Relaxed structures from a DFT study of interstitial H near the interface of orthorhombic Hf0.5Zr0.5O2(100) on amorphous SiO2

They can include metastable forms and reference structures, such as a clean host or a free molecule. Learned potentials proposed many of the starting structures, and made any amorphous part.

A periodic cell (HHf25O174Si37Zr25, net moment 1 μB), relaxed in r2SCAN:
262
Lattice="11.3069 0 0 0.0483 11.343 0 0 0 25.8547" pbc="T T T"
O 11.169 10.292 0.023
O 6.736 1.052 0.159
O 2.862 6.004 0.179
O 4.94 7.648 0.223
O 7.253 8.853 0.227
O 9.305 1.875 0.273
O 0.317 6.781 0.315
O 4.877 4.098 0.393
O 2.428 10.918 0.371
Zr 2.432 1.851 0.943
Zr 9.107 4.121 0.935
Hf 1.067 4.958 0.917
Hf 3.541 9.312 1.071
Zr 11.278 8.622 1.163
Zr 4.66 5.827 1.27
Zr 6.841 10.683 1.283
Hf 10.47 0.632 1.439
Hf 5.921 2.769 1.363
Hf 8.213 7.404 1.367
O 8.814 10.745 1.739
O 4.264 1.59 1.764
O 10.913 3.639 1.786
O 6.601 6.186 1.841
O 1.838 8.426 1.889
O 7.71 3.317 2.425
O 2.051 3.428 2.417
O 5.313 10.09 2.401
O 0.948 1.113 2.456
O 9.869 7.938 2.51
O 8.915 5.616 2.562
O 6.496 1.021 2.747
O 3.284 5.591 2.693
O 4.15 7.933 2.655
O 11.067 10.233 2.694
O 0.735 5.986 2.886
O 7.473 8.704 2.938
O 5.316 4.003 3.007
O 3.013 10.749 3.002
O 9.797 1.617 3.12
Zr 4.603 0.514 3.614
Zr 0.276 2.893 3.608
Zr 7.087 5.123 3.645
Zr 2.435 7.283 3.584
Zr 9.276 9.71 3.712
H 0.336 8.052 3.935
Hf 7.96 1.823 4.024
Hf 3.454 4.074 4.029
Hf 10.345 6.349 3.988
Hf 5.652 8.596 3.961
Hf 1.272 10.952 3.982
O 3.499 1.994 4.448
O 10.352 4.256 4.511
O 5.84 6.535 4.454
O 8.108 11.107 4.526
O 1.423 8.894 4.579
O 0.511 1.321 5.034
O 5.068 10.348 5.025
O 7.312 3.574 5.063
O 2.756 5.822 5.13
O 9.542 8.129 5.071
O 1.699 3.571 5.235
O 8.497 5.852 5.202
O 6.196 1.307 5.339
O 3.966 8.081 5.267
O 10.754 10.387 5.269
O 4.698 4.259 5.718
O 0.186 6.535 5.738
O 6.953 8.819 5.671
O 2.501 11.125 5.715
O 9.174 2.029 5.764
Zr 2.32 1.825 6.3
Zr 9.128 4.108 6.29
Zr 4.586 6.356 6.286
Zr 0.067 8.646 6.308
Zr 6.86 10.897 6.292
Hf 10.374 0.648 6.612
Hf 8.128 7.44 6.585
Hf 3.651 9.69 6.603
Hf 5.881 2.891 6.67
Hf 1.375 5.147 6.665
O 6.444 6.238 7.101
O 1.925 8.582 7.144
O 4.155 1.761 7.189
O 10.964 3.982 7.168
O 8.693 10.84 7.166
O 0.835 1.14 7.604
O 7.644 3.449 7.729
O 3.159 5.669 7.704
O 9.899 7.97 7.651
O 5.405 10.25 7.656
O 8.794 5.708 7.841
O 11.043 10.229 7.838
O 2.004 3.407 7.949
O 4.284 7.997 7.867
O 6.544 1.171 7.986
O 7.518 8.583 8.323
O 9.777 1.756 8.431
O 5.253 3.969 8.428
O 0.763 6.282 8.352
O 3.072 10.834 8.376
Zr 6.956 5.239 8.919
Zr 2.517 7.451 8.893
Zr 9.217 9.761 8.901
Zr 4.756 0.659 8.969
Zr 0.185 2.901 8.963
Hf 10.22 6.441 9.189
Hf 1.229 10.844 9.153
Hf 5.707 8.725 9.291
Hf 7.943 1.952 9.359
Hf 3.436 4.061 9.357
O 5.703 6.628 9.684
O 1.215 8.788 9.658
O 10.313 4.376 9.824
O 3.538 1.989 9.993
O 8.284 11.297 9.972
O 0.642 1.23 10.122
O 9.616 8.178 10.24
O 2.736 5.845 10.27
O 5.165 10.482 10.262
O 7.31 3.727 10.425
O 8.42 6.003 10.409
O 10.719 10.405 10.376
O 6.196 1.48 10.642
O 1.609 3.567 10.64
O 3.901 8.227 10.552
O 7.035 8.972 10.941
O 11.319 6.569 11.028
O 4.669 4.318 11.062
O 2.27 10.855 11.131
O 9.176 2.229 11.154
Zr 2.192 1.575 11.527
Zr 9.053 4.306 11.509
Zr 4.466 6.427 11.461
Zr 0.15 8.692 11.46
Hf 10.015 0.439 11.684
Zr 6.757 10.985 11.691
Hf 8.252 7.588 11.844
Hf 1.244 5.291 11.866
Hf 5.918 3.069 12.124
O 6.401 6.409 12.163
O 1.847 8.248 12.299
Hf 3.371 9.533 12.32
O 10.878 4.016 12.526
O 0.285 1.505 12.627
O 8.485 11.132 12.602
O 3.02 5.832 12.852
O 9.903 8.215 12.894
O 3.49 1.008 12.976
O 8.794 5.839 13.009
O 10.996 10.36 12.964
O 5.186 10.408 13.104
O 6.105 1.291 13.154
O 7.463 3.839 13.244
O 4.63 7.777 13.194
O 1.908 3.3 13.279
Si 0.294 2.897 13.426
O 7.305 8.327 13.536
O 4.548 3.443 13.593
Si 6.122 7.276 13.579
Si 4.812 0.525 13.797
O 0.807 5.876 13.791
Si 10.35 9.308 14.033
Si 7.825 5.184 14.161
O 2.716 9.888 14.182
Si 2.286 6.144 14.341
Si 3.174 3.529 14.399
O 6.503 6.061 14.628
O 0.319 8.737 14.831
O 11.054 2.707 14.884
O 9.215 9.622 15.143
O 2.897 4.904 15.194
O 2.553 7.464 15.207
Si 1.89 8.949 15.189
O 4.772 0.684 15.423
O 2.865 2.362 15.484
O 8.702 4.994 15.5
O 0.37 0.293 15.975
Si 11.076 1.769 16.2
Si 4.106 1.841 16.378
O 5.057 3.164 16.549
O 9.532 7.361 16.454
O 9.52 1.579 16.593
Si 9.226 8.951 16.635
Si 9.422 5.774 16.737
O 1.804 9.561 16.708
O 10.816 5.01 17.058
Si 0.561 10.499 17.15
O 0.558 2.626 17.322
O 7.504 3.078 17.318
O 7.8 9.146 17.434
O 10.465 9.687 17.401
Si 6.046 3.583 17.761
O 3.676 1.399 17.883
Si 8.704 2.166 17.854
Si 11.094 3.804 18.123
O 8.646 5.577 18.127
O 6.106 5.157 18.167
O 0.866 11.334 18.506
O 8.082 0.928 18.669
O 9.741 3.088 18.704
Si 7.085 8.912 18.901
Si 7.349 5.809 19.024
O 5.576 2.737 19.055
O 5.468 9.05 19.178
Si 4.263 1.842 19.348
O 0.677 4.32 19.34
O 7.324 7.382 19.317
O 1.283 6.897 19.685
O 7.791 9.958 19.913
Si 8.445 0.063 19.98
Si 0.315 10.945 19.976
O 4.718 0.524 20.138
O 0.55 9.367 20.076
O 10.068 11.247 20.102
O 3.304 2.656 20.39
O 7.488 5.06 20.442
Si 1.17 5.431 20.37
O 3.085 8.736 20.401
Si 1.554 8.232 20.569
Si 4.692 8.786 20.602
O 2.639 5.098 20.923
O 0.997 0.437 21.13
O 5.088 4.371 21.189
O 7.969 0.897 21.254
O 5.177 7.429 21.348
Si 3.581 3.906 21.423
Si 4.694 0.149 21.719
Si 6.584 4.618 21.705
O 0.19 5.516 21.661
O 5.079 9.924 21.695
O 1.093 7.931 22.099
O 7.207 3.255 22.284
O 3.264 0.396 22.368
Si 7.232 1.658 22.435
Si 1.696 0.649 22.554
O 5.743 1.046 22.559
O 6.49 5.769 22.845
Si 0.46 6.615 22.828
Si 5.449 7.015 22.895
O 3.399 3.665 23.021
O 1.409 2.135 23.132
O 4.077 6.668 23.663
O 10.399 6.776 23.665
O 6.148 8.225 23.739
O 1.218 10.928 23.668
O 8.092 1.385 23.782
O 1.605 6.196 23.874
Si 2.524 2.843 24.117
Si 2.815 6.938 24.679
O 3.315 1.719 24.95
O 2.642 8.468 25.173
Si 5.859 8.686 25.244
Si 7.926 1.892 25.282
Si 10.179 6.451 25.254
Si 1.128 11.116 25.255
O 1.884 3.582 25.463
O 10.672 4.796 25.499
O 7.434 3.396 25.637
O 5.181 10.105 25.637
O 0.594 1.243 25.78
O 8.631 5.904 25.795
O 9.672 8.002 25.826

A periodic cell (HHf25O174Si37Zr25, charge +1), relaxed in HSE06:
262
Lattice="11.3069 0 0 0.0483 11.343 0 0 0 25.8547" pbc="T T T"
O 0.669 1.175 0.012
O 2.936 5.986 0.132
O 5.061 7.557 0.144
O 9.735 7.973 0.051
O 11.287 10.22 0.146
O 6.771 1.033 0.209
O 7.338 8.844 0.203
O 9.35 1.88 0.295
O 0.416 6.809 0.279
O 4.884 4.078 0.411
O 2.553 10.852 0.479
Hf 3.623 9.059 0.829
Zr 2.439 1.919 0.981
Zr 9.127 4.139 0.962
Hf 1.117 5.004 0.959
Zr 4.676 5.783 1.308
Zr 11.304 8.546 1.287
Zr 6.828 10.638 1.302
Hf 5.944 2.763 1.376
Hf 8.232 7.386 1.392
Hf 10.475 0.594 1.468
O 4.241 1.62 1.846
O 8.786 10.778 1.771
O 10.927 3.748 1.862
O 6.609 6.188 1.861
O 1.918 8.504 1.851
H 2.744 10.936 2.228
O 7.699 3.355 2.447
O 5.275 10.186 2.439
O 0.95 1.092 2.522
O 2.018 3.444 2.451
O 3.176 5.618 2.64
O 8.897 5.626 2.588
O 4.205 7.913 2.571
O 9.849 7.951 2.594
O 10.995 10.239 2.746
O 6.507 1.079 2.764
O 0.685 6.27 2.906
O 7.433 8.769 2.885
O 5.284 4.094 2.984
O 9.813 1.655 3.118
O 2.958 10.834 3.17
Zr 0.254 2.887 3.633
Zr 2.445 7.384 3.6
Zr 4.715 0.621 3.704
Zr 7.059 5.146 3.667
Zr 9.214 9.716 3.743
Hf 5.624 8.646 3.949
Hf 7.982 1.859 4.039
Hf 3.427 4.125 4.035
Hf 10.295 6.334 4.036
Hf 1.11 10.942 4.117
O 3.531 2.047 4.5
O 10.35 4.277 4.529
O 5.836 6.588 4.456
O 1.235 8.823 4.508
O 8.092 11.15 4.542
O 5.04 10.39 5.044
O 0.458 1.347 5.093
O 7.293 3.59 5.066
O 2.748 5.864 5.105
O 9.561 8.124 5.066
O 1.686 3.586 5.233
O 8.472 5.854 5.221
O 3.932 8.129 5.216
O 6.167 1.325 5.328
O 10.693 10.412 5.314
O 6.978 8.872 5.627
O 4.696 4.319 5.707
O 0.174 6.558 5.724
O 2.439 11.133 5.739
O 9.156 2.062 5.778
Zr 2.303 1.846 6.318
Zr 9.104 4.121 6.322
Zr 4.566 6.393 6.277
Zr 0.066 8.64 6.299
Zr 6.85 10.918 6.31
Hf 8.104 7.462 6.598
Hf 3.631 9.72 6.625
Hf 10.34 0.683 6.677
Hf 5.848 2.925 6.681
Hf 1.359 5.17 6.667
O 6.415 6.278 7.103
O 1.916 8.598 7.131
O 4.125 1.791 7.201
O 10.94 4.019 7.181
O 8.661 10.88 7.196
O 0.827 1.17 7.626
O 9.88 7.986 7.645
O 7.618 3.474 7.723
O 3.142 5.705 7.678
O 5.396 10.274 7.652
O 8.762 5.728 7.841
O 4.265 8.021 7.842
O 11.018 10.252 7.848
O 1.983 3.437 7.941
O 6.511 1.202 7.974
O 0.754 6.312 8.337
O 7.505 8.613 8.299
O 9.767 1.802 8.434
O 5.237 3.999 8.415
O 3.064 10.856 8.372
Zr 6.936 5.256 8.922
Zr 2.502 7.464 8.887
Zr 9.212 9.764 8.906
Zr 4.74 0.673 8.975
Zr 0.184 2.919 8.974
Hf 10.207 6.446 9.19
Hf 1.215 10.854 9.166
Hf 5.696 8.738 9.291
Hf 7.921 1.961 9.368
Hf 3.424 4.066 9.366
O 5.697 6.647 9.675
O 1.209 8.798 9.65
O 10.315 4.388 9.834
O 3.53 2 10
O 8.295 11.314 9.971
O 0.626 1.249 10.12
O 9.603 8.184 10.229
O 5.165 10.501 10.244
O 2.729 5.859 10.251
O 7.301 3.742 10.408
O 8.412 6.004 10.399
O 10.71 10.407 10.375
O 3.893 8.234 10.529
O 6.19 1.487 10.626
O 1.606 3.574 10.632
O 7.034 8.994 10.918
O 4.666 4.344 11.044
O 11.314 6.584 11.014
O 9.152 2.244 11.148
O 2.258 10.877 11.119
Zr 4.448 6.442 11.447
Zr 2.168 1.578 11.53
Zr 9.037 4.309 11.503
Zr 0.13 8.695 11.453
Hf 9.986 0.442 11.68
Zr 6.74 10.994 11.685
Hf 8.234 7.594 11.837
Hf 1.222 5.294 11.866
Hf 5.898 3.079 12.119
O 6.378 6.426 12.143
O 1.825 8.267 12.274
Hf 3.347 9.54 12.323
O 10.856 4.015 12.531
O 0.267 1.51 12.608
O 8.451 11.152 12.593
O 3.005 5.839 12.83
O 9.893 8.216 12.88
O 10.964 10.358 12.949
O 3.46 0.998 12.965
O 8.772 5.843 12.984
O 6.074 1.297 13.129
O 5.172 10.419 13.076
O 7.443 3.854 13.222
O 4.613 7.783 13.166
O 1.881 3.292 13.283
Si 0.268 2.89 13.43
O 7.284 8.336 13.512
O 4.514 3.433 13.563
Si 6.104 7.286 13.56
Si 4.788 0.527 13.781
O 0.805 5.872 13.78
Si 10.344 9.302 14.028
Si 7.807 5.197 14.143
O 2.711 9.88 14.18
Si 2.283 6.14 14.328
Si 3.157 3.519 14.394
O 6.486 6.072 14.603
O 0.321 8.738 14.809
O 11.018 2.657 14.876
O 9.22 9.609 15.145
O 2.894 4.901 15.174
O 2.548 7.458 15.189
Si 1.885 8.941 15.186
O 4.755 0.672 15.403
O 2.861 2.357 15.481
O 8.689 5.006 15.473
O 0.369 0.279 16.016
Si 11.051 1.745 16.211
Si 4.099 1.824 16.37
O 9.55 7.353 16.441
O 5.057 3.137 16.528
O 9.503 1.547 16.621
Si 9.242 8.937 16.636
Si 9.419 5.77 16.715
O 1.805 9.542 16.703
O 10.803 4.996 17.042
Si 0.575 10.479 17.178
O 0.536 2.616 17.313
O 7.489 3.045 17.33
O 7.818 9.125 17.432
O 10.479 9.668 17.407
Si 6.032 3.567 17.744
O 3.677 1.379 17.875
Si 8.693 2.149 17.878
Si 11.078 3.797 18.111
O 6.09 5.146 18.117
O 8.629 5.572 18.09
O 0.909 11.279 18.55
O 8.085 0.933 18.732
O 9.729 3.092 18.701
Si 7.101 8.891 18.895
O 5.54 2.749 19.046
Si 7.329 5.788 18.981
O 5.488 9.058 19.17
Si 4.249 1.831 19.342
O 0.67 4.302 19.324
O 7.307 7.353 19.301
O 1.305 6.86 19.677
O 7.824 9.92 19.909
Si 8.474 0.024 20.003
Si 0.336 10.886 20.011
O 4.717 0.526 20.147
O 0.548 9.306 20.095
O 10.097 11.219 20.095
O 3.285 2.63 20.387
O 7.457 4.993 20.373
Si 1.167 5.4 20.359
O 3.102 8.697 20.38
Si 1.578 8.188 20.562
Si 4.705 8.774 20.581
O 2.623 5.056 20.936
O 0.993 0.318 21.226
O 5.077 4.312 21.249
O 8.027 0.801 21.322
O 5.214 7.418 21.312
Si 3.56 3.863 21.433
O 0.169 5.501 21.639
Si 4.702 0.138 21.72
Si 6.604 4.553 21.664
O 5.057 9.908 21.689
O 1.145 7.88 22.101
O 7.247 3.199 22.237
O 3.291 0.413 22.402
Si 7.264 1.61 22.448
Si 1.717 0.578 22.625
O 5.774 1.005 22.562
O 6.574 5.732 22.777
Si 0.482 6.576 22.811
Si 5.527 6.963 22.83
O 3.339 3.614 23.027
O 1.376 2.052 23.211
O 4.163 6.568 23.595
O 10.452 6.771 23.692
O 6.235 8.168 23.682
O 8.098 1.38 23.821
O 1.648 6.093 23.816
O 1.336 10.856 23.786
Si 2.488 2.814 24.145
Si 2.886 6.811 24.569
O 3.303 1.733 25.017
O 2.747 8.366 25.017
Si 5.987 8.621 25.185
Si 7.957 1.877 25.32
Si 10.236 6.455 25.278
Si 1.232 11.051 25.366
O 1.866 3.582 25.501
O 10.712 4.822 25.564
O 5.259 10.013 25.604
O 7.46 3.377 25.684
O 8.669 5.903 25.815

A periodic cell (HHf25O174Si37Zr25, charge +1), relaxed in HSE06:
262
Lattice="11.3069 0 0 0.0483 11.343 0 0 0 25.8547" pbc="T T T"
O 9.667 7.975 0.002
O 2.879 5.959 0.143
O 11.155 10.293 0.056
O 6.753 1.025 0.189
O 4.942 7.571 0.194
O 9.319 1.873 0.291
O 0.326 6.785 0.306
O 7.261 8.825 0.263
O 2.434 10.831 0.328
O 4.866 4.038 0.375
Hf 3.443 9.108 0.774
Hf 1.067 4.962 0.918
Zr 2.457 1.859 0.978
Zr 9.112 4.115 0.952
Zr 4.677 5.737 1.246
Zr 11.237 8.613 1.187
Zr 6.838 10.659 1.312
Hf 5.956 2.755 1.376
Hf 8.229 7.377 1.411
Hf 10.477 0.623 1.468
O 4.265 1.597 1.837
O 10.915 3.709 1.841
O 6.582 6.188 1.841
O 1.809 8.434 1.812
O 8.788 10.766 1.772
O 7.723 3.369 2.439
O 2.048 3.474 2.422
O 0.987 1.104 2.514
O 8.889 5.636 2.592
O 9.902 7.944 2.567
O 5.435 10.244 2.59
O 3.316 5.687 2.688
O 4.068 8.193 2.678
O 11.014 10.256 2.71
O 6.542 1.138 2.756
O 0.725 6.144 2.937
O 7.489 8.685 2.949
O 5.305 4.055 2.972
O 9.832 1.657 3.126
O 3.019 10.782 3.142
H 3.377 9.889 3.233
Zr 0.287 2.907 3.629
Zr 2.404 7.354 3.612
Zr 4.766 0.645 3.717
Zr 7.059 5.149 3.663
Zr 9.238 9.714 3.738
Hf 8.009 1.871 4.042
Hf 3.446 4.133 4.03
Hf 10.313 6.324 4.024
Hf 5.661 8.652 4.003
Hf 1.148 10.957 4.078
O 5.84 6.588 4.447
O 3.516 2.036 4.48
O 10.351 4.269 4.524
O 1.279 8.851 4.496
O 8.102 11.149 4.536
O 0.479 1.359 5.072
O 7.309 3.602 5.063
O 2.76 5.865 5.119
O 9.586 8.13 5.059
O 5.035 10.409 5.095
O 1.701 3.597 5.226
O 8.491 5.862 5.223
O 6.185 1.337 5.324
O 3.973 8.124 5.283
O 10.725 10.424 5.288
O 4.71 4.314 5.698
O 0.204 6.575 5.706
O 6.994 8.887 5.665
O 9.167 2.066 5.787
O 2.427 11.133 5.758
Zr 2.317 1.845 6.311
Zr 9.115 4.128 6.323
Zr 4.578 6.395 6.296
Zr 0.086 8.658 6.289
Zr 6.863 10.932 6.324
Hf 8.131 7.466 6.603
Hf 3.645 9.729 6.646
Hf 10.361 0.685 6.664
Hf 5.861 2.933 6.685
Hf 1.373 5.178 6.668
O 6.433 6.287 7.104
O 1.923 8.6 7.137
O 4.143 1.792 7.196
O 10.953 4.03 7.175
O 8.681 10.882 7.192
O 0.834 1.183 7.619
O 9.905 7.994 7.641
O 7.631 3.484 7.724
O 3.155 5.708 7.687
O 5.42 10.277 7.679
O 8.778 5.737 7.845
O 11.035 10.26 7.838
O 1.997 3.442 7.938
O 4.271 8.031 7.877
O 6.529 1.209 7.973
O 0.765 6.313 8.337
O 7.528 8.61 8.318
O 9.781 1.807 8.431
O 5.248 4.01 8.412
O 3.079 10.869 8.387
Zr 6.95 5.266 8.925
Zr 2.51 7.471 8.897
Zr 9.228 9.77 8.905
Zr 4.758 0.679 8.983
Zr 0.196 2.926 8.969
Hf 10.222 6.454 9.194
Hf 1.226 10.862 9.165
Hf 5.711 8.746 9.303
Hf 7.94 1.967 9.368
Hf 3.433 4.074 9.368
O 5.712 6.652 9.682
O 1.22 8.808 9.655
O 10.325 4.394 9.832
O 3.546 2.008 10.003
O 8.309 11.319 9.973
O 0.644 1.258 10.114
O 9.616 8.192 10.232
O 2.74 5.865 10.256
O 5.171 10.509 10.26
O 7.313 3.748 10.407
O 8.425 6.01 10.403
O 10.723 10.416 10.373
O 3.906 8.24 10.547
O 6.204 1.493 10.627
O 1.618 3.581 10.629
O 7.043 9.002 10.934
O 4.677 4.349 11.045
O 11.328 6.592 11.014
O 9.164 2.249 11.147
O 2.265 10.882 11.123
Zr 2.181 1.582 11.529
Zr 9.047 4.315 11.504
Zr 4.46 6.447 11.455
Zr 0.14 8.703 11.457
Hf 9.992 0.447 11.68
Zr 6.747 11.001 11.694
Hf 8.243 7.598 11.841
Hf 1.234 5.299 11.866
Hf 5.906 3.083 12.118
O 6.389 6.43 12.15
O 1.833 8.275 12.281
Hf 3.358 9.547 12.328
O 10.868 4.02 12.525
O 0.278 1.514 12.602
O 8.459 11.164 12.599
O 3.013 5.844 12.833
O 9.902 8.218 12.881
O 3.468 1 12.97
O 8.781 5.843 12.991
O 10.965 10.362 12.952
O 6.079 1.302 13.133
O 5.182 10.424 13.089
O 7.451 3.855 13.219
O 4.623 7.785 13.177
O 1.891 3.297 13.28
Si 0.278 2.894 13.422
O 7.296 8.335 13.522
O 4.523 3.438 13.564
Si 6.114 7.288 13.568
Si 4.795 0.533 13.789
O 0.812 5.875 13.78
Si 10.344 9.305 14.03
Si 7.812 5.195 14.145
O 2.716 9.884 14.185
Si 2.289 6.144 14.329
Si 3.165 3.525 14.393
O 6.493 6.07 14.608
O 0.322 8.742 14.811
O 11.023 2.662 14.866
O 9.214 9.604 15.143
O 2.901 4.906 15.175
O 2.55 7.462 15.194
Si 1.887 8.945 15.187
O 4.761 0.683 15.412
O 2.867 2.364 15.481
O 8.685 4.994 15.48
O 0.349 0.271 15.995
Si 11.049 1.745 16.197
Si 4.099 1.833 16.378
O 9.531 7.344 16.441
O 5.058 3.144 16.547
O 9.499 1.561 16.603
Si 9.224 8.928 16.633
Si 9.411 5.761 16.722
O 1.796 9.545 16.704
O 10.8 4.992 17.04
Si 0.552 10.473 17.16
O 0.54 2.611 17.299
O 7.492 3.048 17.343
O 7.8 9.119 17.431
O 10.463 9.655 17.403
Si 6.035 3.562 17.765
O 3.667 1.391 17.88
Si 8.701 2.148 17.873
Si 11.086 3.791 18.103
O 8.631 5.564 18.104
O 6.093 5.138 18.152
O 0.865 11.283 18.527
O 8.102 0.918 18.712
O 9.742 3.082 18.7
Si 7.088 8.886 18.897
Si 7.337 5.787 19.003
O 5.549 2.729 19.06
O 5.475 9.037 19.185
Si 4.242 1.831 19.349
O 0.688 4.303 19.306
O 7.312 7.354 19.309
O 1.295 6.869 19.689
O 7.802 9.924 19.907
Si 8.458 0.024 20.001
Si 0.322 10.908 20
O 4.68 0.513 20.149
O 0.57 9.337 20.139
O 10.077 11.198 20.129
O 3.294 2.644 20.4
O 7.471 5.015 20.409
Si 1.154 5.401 20.357
O 3.101 8.685 20.414
Si 1.573 8.188 20.588
Si 4.704 8.767 20.604
O 2.597 5.056 20.968
O 0.997 0.422 21.145
O 5.07 4.361 21.23
O 7.982 0.825 21.295
Si 3.566 3.879 21.443
O 5.209 7.419 21.352
O 0.13 5.491 21.617
Si 4.675 0.133 21.724
Si 6.591 4.577 21.683
O 5.062 9.909 21.7
O 1.128 7.853 22.119
O 7.209 3.211 22.253
O 3.255 0.373 22.406
Si 7.229 1.619 22.438
Si 1.684 0.626 22.57
O 5.738 1.017 22.559
O 6.551 5.739 22.818
Si 0.443 6.545 22.806
Si 5.492 6.961 22.874
O 3.389 3.61 23.041
O 1.392 2.099 23.177
O 4.122 6.539 23.618
O 10.413 6.748 23.681
O 1.184 10.917 23.689
O 8.079 1.374 23.802
O 1.596 6.035 23.819
O 6.158 8.167 23.756
Si 2.511 2.811 24.143
Si 2.827 6.768 24.57
O 3.299 1.7 25.002
O 2.638 8.328 24.981
Si 7.937 1.87 25.3
Si 10.189 6.433 25.267
Si 5.9 8.621 25.26
Si 1.11 11.11 25.271
O 1.88 3.556 25.497
O 10.68 4.784 25.522
O 7.444 3.371 25.67
O 5.184 10.019 25.685
O 8.648 5.882 25.828
O 0.622 1.225 25.85
